Relaxed surfaces of ZnSc3N2 (P63/mmc)

Miller indices refer to the conventional cell with roughly a = 3.2 Å, c = 19.5 Å. A slab's termination, or an adsorbate's site, needn't be the most stable one. Unless it was free, the lattice is the bulk crystal's, which may come from another functional.

A (0001) slab (12 N, 18 Sc and 6 Zn atoms, net moment 5.5 μB), relaxed in r2SCAN with the first 15 atoms held:
36
Lattice="5.5294 0 0 -2.7647 4.7886 0 0 0 32.0074" pbc="T T F"
Sc 0 0 12.311
Sc 2.765 1.596 12.311
Sc 0 3.192 12.311
N 1.843 0 13.642
N -0.922 1.596 13.642
N 1.843 3.192 13.642
Sc 3.686 0 14.836
Sc 0.922 1.596 14.836
Sc -1.843 3.192 14.836
Zn 0 0 17.172
Zn 2.765 1.596 17.172
Zn 0 3.192 17.172
Sc 3.686 0 19.508
Sc 0.922 1.596 19.508
Sc -1.843 3.192 19.508
Zn 1.988 1.596 7.523
Zn 0.388 3.865 7.523
Zn -2.376 4.116 7.523
Sc -0.922 1.596 9.721
Sc 1.843 0 9.835
Sc 1.843 3.192 9.835
N 3.696 0.017 10.975
N 0.902 1.596 10.975
N -1.833 3.175 10.975
N 1.843 0 20.709
N -0.922 1.596 20.709
N 1.843 3.192 20.709
Sc 0 0 22.014
Sc 2.765 1.596 22.014
Sc 0 3.192 22.014
N 3.686 0 23.387
N 0.922 1.596 23.387
N -1.843 3.192 23.387
Sc 1.843 0 24.513
Sc -0.922 1.596 24.513
Sc 1.843 3.192 24.513

A (20-21) slab (32 N, 48 Sc and 16 Zn atoms, net moment 4.1 μB), relaxed in r2SCAN with the first 54 atoms held:
96
Lattice="3.1924 0 0 1.5962 38.9849 0 0 0 29.6721" pbc="T T F"
Sc 1.596 16.549 11.816
Zn 3.192 4.456 11.881
N 3.192 30.158 11.86
N 1.596 20.395 12.09
Sc 3.192 9.305 12.225
N 3.192 37.2 12.361
Sc 1.596 2.061 12.634
Zn 3.192 14.154 12.57
N 1.596 27.438 12.591
Sc 3.192 19.002 12.915
Sc 1.596 31.283 12.864
Sc 1.596 6.721 12.965
N 1.596 10.567 13.239
Sc 1.596 35.944 13.195
Zn 3.192 23.851 13.259
N 3.192 0.804 13.469
Sc 3.192 28.699 13.604
N 1.596 17.61 13.74
Zn 3.192 33.548 13.949
N 3.192 7.847 13.969
Sc 1.596 21.455 14.013
Sc 3.192 11.693 14.243
Sc 1.596 26.116 14.344
Sc 3.192 38.397 14.294
Zn 1.596 4.26 14.638
Sc 3.192 16.353 14.574
N 1.596 29.961 14.618
N 3.192 20.199 14.848
Sc 1.596 9.109 14.983
N 1.596 37.004 15.118
Zn 1.596 13.958 15.328
N 3.192 27.241 15.348
Sc 3.192 1.865 15.392
Sc 3.192 31.087 15.622
Sc 3.192 6.525 15.723
Sc 1.596 18.806 15.672
N 3.192 10.371 15.997
Zn 1.596 23.655 16.017
Sc 3.192 35.748 15.953
N 1.596 0.608 16.226
Sc 1.596 28.503 16.362
N 3.192 17.414 16.497
N 1.596 7.651 16.727
Zn 1.596 33.352 16.707
Sc 3.192 21.259 16.771
Sc 1.596 11.497 17.001
Sc 3.192 25.92 17.102
Sc 1.596 38.201 17.051
Sc 1.596 16.157 17.332
Zn 3.192 4.064 17.396
N 3.192 29.765 17.376
N 1.596 20.003 17.605
Sc 3.192 8.913 17.741
N 3.192 36.808 17.876
Sc 1.596 7.115 7.637
N 3.192 8.184 8.46
Sc 1.596 21.748 8.612
Sc 1.596 26.585 8.955
N 3.192 20.549 9.345
Zn 3.192 24.133 9.254
Zn 1.596 4.649 9.418
Sc 1.596 9.456 9.556
N 3.192 27.67 9.844
Sc 3.192 2.168 9.95
Sc 3.192 6.889 10.262
Sc 1.596 19.177 10.258
N 3.192 10.698 10.487
N 1.596 0.988 10.723
Sc 1.596 28.914 10.936
N 3.192 17.823 11.033
N 1.596 8.066 11.207
Zn 1.596 23.998 11.231
Sc 3.192 21.628 11.259
Sc 1.596 11.836 11.425
Sc 3.192 26.34 11.592
Sc 1.596 38.573 11.63
Zn 3.192 13.81 17.363
N 1.596 27.067 18.056
Sc 1.596 1.587 18.211
Sc 3.192 18.634 18.339
Sc 1.596 30.863 18.376
Zn 3.192 33.204 18.737
Sc 1.596 35.559 18.696
N 1.596 10.167 18.773
N 3.192 0.365 18.97
Sc 3.192 28.295 19.016
N 1.596 17.254 19.245
Zn 1.596 13.701 19.334
Sc 3.192 11.284 19.646
Sc 3.192 37.97 19.729
Sc 3.192 16.065 19.985
N 1.596 29.516 20.114
N 1.596 36.609 20.626
Zn 1.596 33.03 20.705
Sc 3.192 30.593 21.018
Sc 3.192 35.395 21.343
